Relaxed structures: Cmcm TiSi2(010) on R-3c Fe2O3(10-11)

4 cells of TiSi2(010) on 2 of Fe2O3(10-11), with [10-1] along [1-210]; the film is strained by −0.3% and −4.5% in the plane and +1.5% along its normal. The learned potential PET-MAD placed the film on the substrate, for up to three pairs of terminations. DFT then relaxed up to 6 Å on each side of the interface, with the rest of the substrate held and the rest of the film rigid, and the same atoms of each slab alone.

The interface (44 Fe, 66 O, 32 Si and 16 Ti atoms), relaxed in r2SCAN+rVV10:
158
Lattice="4.9925 0 0 0 9.576 0 0 0 50.4" pbc="T T F"
O 1.427 3.452 7.473
O 3.924 8.24 7.473
Fe 4.925 2.819 8.226
Fe 2.429 7.607 8.226
O 3.701 1.431 8.33
O 1.205 6.219 8.33
Fe 2.179 4.597 8.668
Fe 4.676 9.385 8.668
O 4.015 4.341 8.958
O 1.519 9.129 8.958
O 0.792 2.045 9.778
O 3.288 6.832 9.778
Fe 2.459 1.177 9.874
Fe 4.955 5.965 9.874
O 1.395 4.576 10.432
O 3.891 9.364 10.432
Fe 0.003 3.211 11.013
Fe 2.499 7.999 11.013
O 3.238 2.472 11.204
O 0.742 7.26 11.204
O 1.717 0.174 11.666
O 4.213 4.963 11.666
Fe 2.49 4.228 12.026
Fe 4.987 9.016 12.026
O 1.017 2.842 12.541
O 3.513 7.63 12.541
Fe 2.496 1.468 12.903
Fe 0 6.256 12.903
O 4.225 0.705 13.262
O 1.729 5.493 13.262
O 3.263 3.248 13.735
O 0.767 8.036 13.735
Fe 0 2.485 14.094
Fe 2.496 7.273 14.094
O 1.534 1.105 14.529
O 4.03 5.893 14.529
Fe 2.496 4.512 14.965
Fe 0 9.3 14.965
O 0.767 3.749 15.324
O 3.263 8.537 15.324
O 4.225 1.504 15.796
O 1.729 6.292 15.796
Fe 2.496 0.742 16.155
Fe 0 5.53 16.155
O 3.458 4.149 16.591
O 0.962 8.937 16.591
Fe 0 2.769 17.027
Fe 2.496 7.557 17.027
O 1.729 2.006 17.385
O 4.225 6.794 17.385
O 0.767 4.549 17.858
O 3.263 9.337 17.858
Fe 2.496 3.786 18.217
Fe 0 8.574 18.217
O 4.03 2.406 18.652
O 1.534 7.194 18.652
Fe 2.496 1.026 19.088
Fe 0 5.814 19.088
O 0.767 0.263 19.447
O 3.263 5.051 19.447
O 1.729 2.806 19.919
O 4.225 7.594 19.919
Fe 0 2.043 20.278
Fe 2.496 6.831 20.278
O 3.458 0.663 20.714
O 0.962 5.451 20.714
Fe 2.496 4.071 21.15
Fe 0 8.859 21.15
O 4.225 3.308 21.509
O 1.729 8.096 21.509
O 0.767 1.063 21.981
O 3.263 5.851 21.981
Fe 2.496 0.3 22.34
Fe 0 5.088 22.34
O 1.534 3.708 22.776
O 4.03 8.495 22.776
Fe 0 2.327 23.211
Fe 2.496 7.115 23.211
O 3.263 1.564 23.57
O 0.767 6.352 23.57
O 4.225 4.107 24.043
O 1.729 8.895 24.043
Fe 2.494 3.342 24.41
Fe 4.983 8.174 24.43
O 3.471 6.776 24.829
O 0.964 1.982 24.869
Fe 0.025 5.399 25.219
Fe 2.509 0.6 25.261
O 1.729 4.611 25.639
O 4.209 9.414 25.644
O 0.792 7.171 26.117
O 3.289 2.362 26.175
Fe 2.517 6.417 26.443
Fe 0.035 1.615 26.549
O 4.035 5.026 26.815
O 1.512 0.229 26.88
Fe 2.513 3.664 27.343
Fe 0.099 8.428 27.404
O 3.3 7.658 27.729
O 0.79 2.861 27.822
O 1.772 5.418 28.146
O 4.278 0.547 28.24
Fe 0.075 4.606 28.309
Fe 2.495 9.31 28.411
O 3.442 3.608 29.127
O 1.049 7.97 29.144
Fe 2.589 6.623 29.356
Fe 4.131 1.911 29.537
O 4.43 5.896 29.625
O 2.296 0.926 29.963
Ti 0.452 7.163 30.764
Ti 3.681 4.592 30.953
Ti 1.249 2.126 31.221
Ti 3.273 9.495 31.39
Si 1.179 4.732 31.668
Si 3.026 6.967 31.794
Si 3.749 2.297 31.978
Si 0.767 9.372 32.01
Si 4.69 5.877 33.189
Si 2.269 3.484 33.364
Si 2.149 8.226 33.542
Si 4.728 1.067 33.659
Ti 2.23 1.084 34.142
Ti 4.759 3.507 34.087
Ti 2.205 5.837 34.127
Ti 4.656 8.219 34.14
Si 0.983 2.273 36.125
Si 3.472 2.281 36.134
Si 0.972 4.668 36.122
Si 3.477 4.667 36.109
Si 0.942 7.049 36.122
Si 3.446 7.048 36.132
Si 0.966 9.447 36.139
Si 3.454 9.453 36.142
Ti 4.711 1.073 38.137
Ti 2.215 3.466 38.137
Ti 4.711 5.861 38.137
Ti 2.215 8.255 38.137
Si 2.217 1.072 38.781
Si 4.713 3.466 38.781
Si 2.217 5.86 38.781
Si 4.713 8.254 38.781
Si 0.967 2.27 40.41
Si 3.463 4.664 40.41
Si 0.967 7.058 40.41
Si 3.463 9.452 40.41
Ti 3.462 2.269 40.941
Ti 0.966 4.663 40.941
Ti 3.462 7.057 40.941
Ti 0.966 9.451 40.941
Si 2.217 1.072 42.995
Si 4.708 1.074 42.988
Si 2.211 3.468 42.988
Si 4.713 3.466 42.995
Si 2.217 5.86 42.995
Si 4.708 5.862 42.988
Si 2.211 8.256 42.988
Si 4.713 8.254 42.995

The strained slab of Cmcm TiSi2(010) alone (32 Si and 16 Ti atoms), relaxed in r2SCAN+rVV10:
48
Lattice="4.9925 0 0 0 9.576 0 0 0 25.6" pbc="T T F"
Si 0.975 4.684 6.286
Si 0.973 9.472 6.297
Ti 0.972 2.292 6.91
Ti 3.471 4.687 6.855
Ti 0.973 7.077 6.911
Ti 3.469 9.475 6.857
Si 3.468 2.293 7.474
Si 3.469 7.08 7.474
Si 4.858 0.944 8.798
Si 2.075 3.644 8.793
Si 4.859 5.732 8.798
Si 2.076 8.43 8.795
Ti 2.297 1.181 9.669
Ti 4.638 3.405 9.669
Ti 2.297 5.969 9.669
Ti 4.638 8.194 9.669
Si 3.467 4.687 11.645
Si 3.467 9.475 11.645
Si 0.971 2.293 11.656
Si 3.467 2.293 11.684
Si 0.971 4.687 11.652
Si 0.971 7.081 11.656
Si 3.467 7.081 11.684
Si 0.971 9.475 11.652
Ti 4.715 1.096 13.687
Ti 2.219 3.49 13.687
Ti 4.715 5.884 13.687
Ti 2.219 8.278 13.687
Si 2.221 1.096 14.331
Si 4.718 3.49 14.331
Si 2.221 5.884 14.331
Si 4.718 8.278 14.331
Si 0.971 2.293 15.96
Si 3.468 4.688 15.96
Si 0.971 7.081 15.96
Si 3.468 9.476 15.96
Ti 3.466 2.293 16.491
Ti 0.97 4.687 16.491
Ti 3.466 7.081 16.491
Ti 0.97 9.475 16.491
Si 2.221 1.096 18.546
Si 4.712 1.098 18.538
Si 2.216 3.492 18.538
Si 4.718 3.49 18.546
Si 2.221 5.884 18.546
Si 4.712 5.886 18.538
Si 2.216 8.28 18.538
Si 4.718 8.278 18.546

The interface (44 Fe, 66 O, 32 Si and 16 Ti atoms), relaxed in r2SCAN+rVV10:
158
Lattice="4.9925 0 0 0 9.576 0 0 0 50.4" pbc="T T F"
O 1.427 3.452 7.318
O 3.924 8.24 7.318
Fe 4.925 2.819 8.071
Fe 2.429 7.607 8.071
O 3.701 1.431 8.175
O 1.205 6.219 8.175
Fe 2.179 4.597 8.512
Fe 4.676 9.385 8.512
O 4.015 4.341 8.803
O 1.519 9.129 8.803
O 0.792 2.045 9.622
O 3.288 6.832 9.622
Fe 2.459 1.177 9.719
Fe 4.955 5.965 9.719
O 1.395 4.576 10.277
O 3.891 9.364 10.277
Fe 0.003 3.211 10.857
Fe 2.499 7.999 10.857
O 3.238 2.472 11.048
O 0.742 7.26 11.048
O 1.717 0.174 11.51
O 4.213 4.963 11.51
Fe 2.49 4.228 11.871
Fe 4.987 9.016 11.871
O 1.017 2.842 12.386
O 3.513 7.63 12.386
Fe 2.496 1.468 12.748
Fe 0 6.256 12.748
O 4.225 0.705 13.107
O 1.729 5.493 13.107
O 3.263 3.248 13.579
O 0.767 8.036 13.579
Fe 0 2.485 13.938
Fe 2.496 7.273 13.938
O 1.534 1.105 14.374
O 4.03 5.893 14.374
Fe 2.496 4.512 14.81
Fe 0 9.3 14.81
O 0.767 3.749 15.168
O 3.263 8.537 15.168
O 4.225 1.504 15.641
O 1.729 6.292 15.641
Fe 2.496 0.742 16
Fe 0 5.53 16
O 3.458 4.149 16.435
O 0.962 8.937 16.435
Fe 0 2.769 16.871
Fe 2.496 7.557 16.871
O 1.729 2.006 17.23
O 4.225 6.794 17.23
O 0.767 4.549 17.702
O 3.263 9.337 17.702
Fe 2.496 3.786 18.061
Fe 0 8.574 18.061
O 4.03 2.406 18.497
O 1.534 7.194 18.497
Fe 2.496 1.026 18.933
Fe 0 5.814 18.933
O 0.767 0.263 19.292
O 3.263 5.051 19.292
O 1.729 2.806 19.764
O 4.225 7.594 19.764
Fe 0 2.043 20.123
Fe 2.496 6.831 20.123
O 3.458 0.663 20.559
O 0.962 5.451 20.559
Fe 2.496 4.071 20.994
Fe 0 8.859 20.994
O 4.225 3.308 21.353
O 1.729 8.096 21.353
O 0.767 1.063 21.826
O 3.263 5.851 21.826
Fe 2.496 0.3 22.185
Fe 0 5.088 22.185
O 1.534 3.708 22.62
O 4.03 8.495 22.62
Fe 0 2.327 23.056
Fe 2.496 7.115 23.056
O 3.263 1.564 23.415
O 0.767 6.352 23.415
O 4.225 4.107 23.887
O 1.729 8.895 23.887
Fe 2.492 3.357 24.251
Fe 4.982 8.159 24.281
O 0.964 1.974 24.687
O 3.462 6.774 24.691
Fe 2.505 0.596 25.089
Fe 0.014 5.401 25.073
O 1.718 4.616 25.471
O 4.218 9.414 25.493
O 3.27 2.367 25.98
O 0.784 7.173 25.987
Fe 0.002 1.592 26.317
Fe 2.51 6.418 26.349
O 1.518 0.227 26.701
O 4.018 5.029 26.677
Fe 2.511 3.653 27.172
Fe 0.064 8.389 27.31
O 0.747 2.913 27.562
O 3.326 7.642 27.597
O 4.219 0.57 28.049
O 1.792 5.417 28.014
Fe 0.053 4.653 28.179
Fe 2.492 9.402 28.25
O 3.494 3.336 28.913
O 1.121 8.099 28.93
Fe 4.899 1.932 29.233
Fe 2.463 6.786 29.327
O 1.676 1.114 29.387
O 4.385 5.763 29.629
Si 3.4 3.312 30.629
Si 0.771 5.679 30.722
Si 1.191 0.943 30.991
Si 3.578 8.176 31.086
Ti 3.636 0.973 31.712
Ti 0.987 3.352 31.738
Ti 3.455 5.697 31.651
Ti 1.062 8.102 31.664
Si 4.757 6.926 33.643
Si 2.289 2.148 33.671
Si 4.786 2.148 33.692
Si 2.239 4.534 33.666
Si 4.737 4.54 33.663
Si 2.26 6.926 33.665
Si 2.303 9.321 33.655
Si 4.808 9.32 33.673
Ti 1.036 0.945 35.717
Ti 3.518 3.343 35.718
Ti 1.018 5.737 35.708
Ti 3.524 8.128 35.692
Si 3.522 0.947 36.301
Si 1.026 3.341 36.301
Si 3.522 5.735 36.301
Si 1.026 8.129 36.301
Si 2.275 2.144 37.908
Si 4.771 4.538 37.908
Si 2.275 6.932 37.908
Si 4.771 9.326 37.908
Ti 4.771 2.144 38.496
Ti 2.275 4.538 38.496
Ti 4.771 6.932 38.496
Ti 2.275 9.326 38.496
Si 1.028 0.949 40.507
Si 3.525 0.949 40.513
Si 1.029 3.343 40.513
Si 3.524 3.343 40.507
Si 1.028 5.737 40.507
Si 3.525 5.737 40.513
Si 1.029 8.131 40.513
Si 3.524 8.131 40.507
Ti 2.273 2.142 42.48
Ti 4.77 4.536 42.48
Ti 2.273 6.93 42.48
Ti 4.77 9.324 42.48
Si 4.77 2.142 43.135
Si 2.274 4.536 43.135
Si 4.77 6.93 43.135
Si 2.274 9.324 43.135

The strained slab of Cmcm TiSi2(010) alone (32 Si and 16 Ti atoms), relaxed in r2SCAN+rVV10:
48
Lattice="4.9925 0 0 0 9.576 0 0 0 25.6" pbc="T T F"
Si 1.002 0.954 6.763
Si 3.498 3.348 6.763
Si 1.002 5.742 6.763
Si 3.498 8.136 6.763
Ti 3.498 0.954 7.418
Ti 1.001 3.348 7.418
Ti 3.498 5.742 7.418
Ti 1.001 8.136 7.418
Si 2.254 2.155 9.386
Si 4.751 2.153 9.394
Si 2.255 4.547 9.394
Si 4.75 4.549 9.386
Si 2.254 6.943 9.386
Si 4.751 6.941 9.394
Si 2.255 9.335 9.394
Si 4.75 9.337 9.386
Ti 1.006 0.953 11.402
Ti 3.502 3.347 11.402
Ti 1.006 5.741 11.402
Ti 3.502 8.135 11.402
Si 3.502 0.954 12.003
Si 1.005 3.348 12.003
Si 3.502 5.742 12.003
Si 1.005 8.136 12.003
Si 2.254 2.151 13.61
Si 4.751 4.545 13.61
Si 2.254 6.939 13.61
Si 4.751 9.333 13.61
Ti 4.751 2.151 14.198
Ti 2.255 4.545 14.198
Ti 4.751 6.939 14.198
Ti 2.255 9.333 14.198
Si 1.008 0.955 16.209
Si 3.505 0.955 16.215
Si 1.009 3.349 16.215
Si 3.504 3.349 16.209
Si 1.008 5.743 16.209
Si 3.505 5.743 16.215
Si 1.009 8.137 16.215
Si 3.504 8.137 16.209
Ti 2.253 2.148 18.182
Ti 4.749 4.543 18.182
Ti 2.253 6.937 18.182
Ti 4.749 9.331 18.182
Si 4.75 2.148 18.837
Si 2.253 4.543 18.837
Si 4.75 6.936 18.837
Si 2.253 9.331 18.837

The interface (44 Fe, 66 O, 32 Si and 16 Ti atoms), relaxed in r2SCAN+rVV10:
158
Lattice="4.9925 0 0 0 9.576 0 0 0 50.4" pbc="T T F"
O 1.427 3.452 7.372
O 3.924 8.24 7.372
Fe 4.925 2.819 8.125
Fe 2.429 7.607 8.125
O 3.701 1.431 8.229
O 1.205 6.219 8.229
Fe 2.179 4.597 8.566
Fe 4.676 9.385 8.566
O 4.015 4.341 8.857
O 1.519 9.129 8.857
O 0.792 2.045 9.677
O 3.288 6.832 9.677
Fe 2.459 1.177 9.773
Fe 4.955 5.965 9.773
O 1.395 4.576 10.331
O 3.891 9.364 10.331
Fe 0.003 3.211 10.912
Fe 2.499 7.999 10.912
O 3.238 2.472 11.102
O 0.742 7.26 11.102
O 1.717 0.174 11.565
O 4.213 4.963 11.565
Fe 2.49 4.228 11.925
Fe 4.987 9.016 11.925
O 1.017 2.842 12.44
O 3.513 7.63 12.44
Fe 2.496 1.468 12.802
Fe 0 6.256 12.802
O 4.225 0.705 13.161
O 1.729 5.493 13.161
O 3.263 3.248 13.634
O 0.767 8.036 13.634
Fe 0 2.485 13.993
Fe 2.496 7.273 13.993
O 1.534 1.105 14.428
O 4.03 5.893 14.428
Fe 2.496 4.512 14.864
Fe 0 9.3 14.864
O 0.767 3.749 15.223
O 3.263 8.537 15.223
O 4.225 1.504 15.695
O 1.729 6.292 15.695
Fe 2.496 0.742 16.054
Fe 0 5.53 16.054
O 3.458 4.149 16.49
O 0.962 8.937 16.49
Fe 0 2.769 16.925
Fe 2.496 7.557 16.925
O 1.729 2.006 17.284
O 4.225 6.794 17.284
O 0.767 4.549 17.757
O 3.263 9.337 17.757
Fe 2.496 3.786 18.116
Fe 0 8.574 18.116
O 4.03 2.406 18.551
O 1.534 7.194 18.551
Fe 2.496 1.026 18.987
Fe 0 5.814 18.987
O 0.767 0.263 19.346
O 3.263 5.051 19.346
O 1.729 2.806 19.819
O 4.225 7.594 19.819
Fe 0 2.043 20.177
Fe 2.496 6.831 20.177
O 3.458 0.663 20.613
O 0.962 5.451 20.613
Fe 2.496 4.071 21.049
Fe 0 8.859 21.049
O 4.225 3.308 21.408
O 1.729 8.096 21.408
O 0.767 1.063 21.88
O 3.263 5.851 21.88
Fe 2.496 0.3 22.239
Fe 0 5.088 22.239
O 1.534 3.708 22.675
O 4.03 8.495 22.675
Fe 0 2.327 23.11
Fe 2.496 7.115 23.11
O 3.263 1.564 23.469
O 0.767 6.352 23.469
O 4.225 4.107 23.942
O 1.729 8.895 23.942
Fe 2.492 3.364 24.318
Fe 4.988 8.156 24.323
O 0.962 1.981 24.738
O 3.462 6.775 24.738
Fe 2.505 0.605 25.147
Fe 0.014 5.395 25.143
O 1.728 4.631 25.548
O 4.219 9.414 25.55
O 3.272 2.382 26.006
O 0.781 7.175 26.014
Fe 4.989 1.614 26.373
Fe 2.503 6.415 26.369
O 1.519 0.268 26.769
O 4.017 5.065 26.761
Fe 2.5 3.631 27.273
Fe 0.014 8.416 27.298
O 0.796 2.871 27.617
O 3.301 7.658 27.637
O 4.196 0.582 28.13
O 1.7 5.373 28.137
Fe 4.932 4.664 28.339
Fe 2.436 9.464 28.351
O 3.58 3.305 28.79
O 1.103 8.089 28.823
Fe 4.864 2.002 29.264
Fe 2.365 6.766 29.268
O 1.72 1.183 29.637
O 4.229 5.937 29.635
Si 2.089 1.101 31.267
Si 4.562 5.983 31.27
Si 4.812 3.493 31.462
Si 4.526 1.112 31.616
Si 2.24 3.467 31.606
Si 1.98 5.88 31.58
Si 2.229 8.274 31.591
Si 4.698 8.355 31.655
Ti 3.434 4.752 33.465
Ti 0.878 2.317 33.559
Ti 0.938 7.128 33.621
Ti 3.407 9.512 33.639
Si 3.379 2.36 34.133
Si 0.935 4.724 34.148
Si 3.437 7.124 34.166
Si 0.907 9.512 34.173
Si 2.16 1.151 35.777
Si 4.646 3.539 35.755
Si 2.168 5.932 35.775
Si 4.665 8.321 35.793
Ti 4.658 1.144 36.407
Ti 2.162 3.538 36.407
Ti 4.658 5.932 36.407
Ti 2.162 8.326 36.407
Si 0.914 2.341 38.406
Si 3.41 2.34 38.398
Si 0.913 4.734 38.398
Si 3.41 4.735 38.406
Si 0.914 7.129 38.406
Si 3.41 7.128 38.398
Si 0.913 9.522 38.398
Si 3.41 9.523 38.406
Ti 2.16 1.145 40.362
Ti 4.656 3.539 40.362
Ti 2.16 5.933 40.362
Ti 4.656 8.327 40.362
Si 4.657 1.146 41.1
Si 2.161 3.54 41.1
Si 4.657 5.934 41.1
Si 2.161 8.328 41.1
Si 0.909 2.343 42.847
Si 3.405 4.737 42.847
Si 0.909 7.131 42.847
Si 3.405 9.525 42.847
Ti 3.406 2.343 43.051
Ti 0.91 4.737 43.051
Ti 3.406 7.131 43.051
Ti 0.91 9.525 43.051

The strained slab of Cmcm TiSi2(010) alone (32 Si and 16 Ti atoms), relaxed in r2SCAN+rVV10:
48
Lattice="4.9925 0 0 0 9.576 0 0 0 25.6" pbc="T T F"
Si 2.172 1.188 6.969
Si 4.668 1.188 7.015
Si 2.172 3.582 7.015
Si 4.668 3.582 6.969
Si 2.172 5.976 6.969
Si 4.668 5.976 7.015
Si 2.172 8.37 7.015
Si 4.668 8.37 6.969
Ti 0.923 2.385 9.111
Ti 3.419 4.779 9.111
Ti 0.923 7.173 9.111
Ti 3.419 9.567 9.111
Si 3.42 2.385 9.586
Si 0.923 4.779 9.586
Si 3.42 7.173 9.586
Si 0.923 9.567 9.586
Si 2.171 1.188 11.24
Si 4.668 3.582 11.24
Si 2.171 5.976 11.24
Si 4.668 8.37 11.24
Ti 4.668 1.188 11.907
Ti 2.171 3.582 11.907
Ti 4.668 5.976 11.907
Ti 2.171 8.37 11.907
Si 0.923 2.385 13.906
Si 3.419 2.384 13.897
Si 0.923 4.778 13.897
Si 3.42 4.779 13.906
Si 0.923 7.173 13.906
Si 3.419 7.172 13.897
Si 0.923 9.566 13.897
Si 3.42 9.567 13.906
Ti 2.169 1.189 15.861
Ti 4.665 3.583 15.861
Ti 2.169 5.977 15.861
Ti 4.665 8.371 15.861
Si 4.666 1.19 16.599
Si 2.17 3.584 16.599
Si 4.666 5.978 16.599
Si 2.17 8.372 16.599
Si 0.918 2.387 18.346
Si 3.414 4.781 18.346
Si 0.918 7.175 18.346
Si 3.414 9.569 18.346
Ti 3.416 2.387 18.55
Ti 0.919 4.781 18.55
Ti 3.416 7.175 18.55
Ti 0.919 9.569 18.55
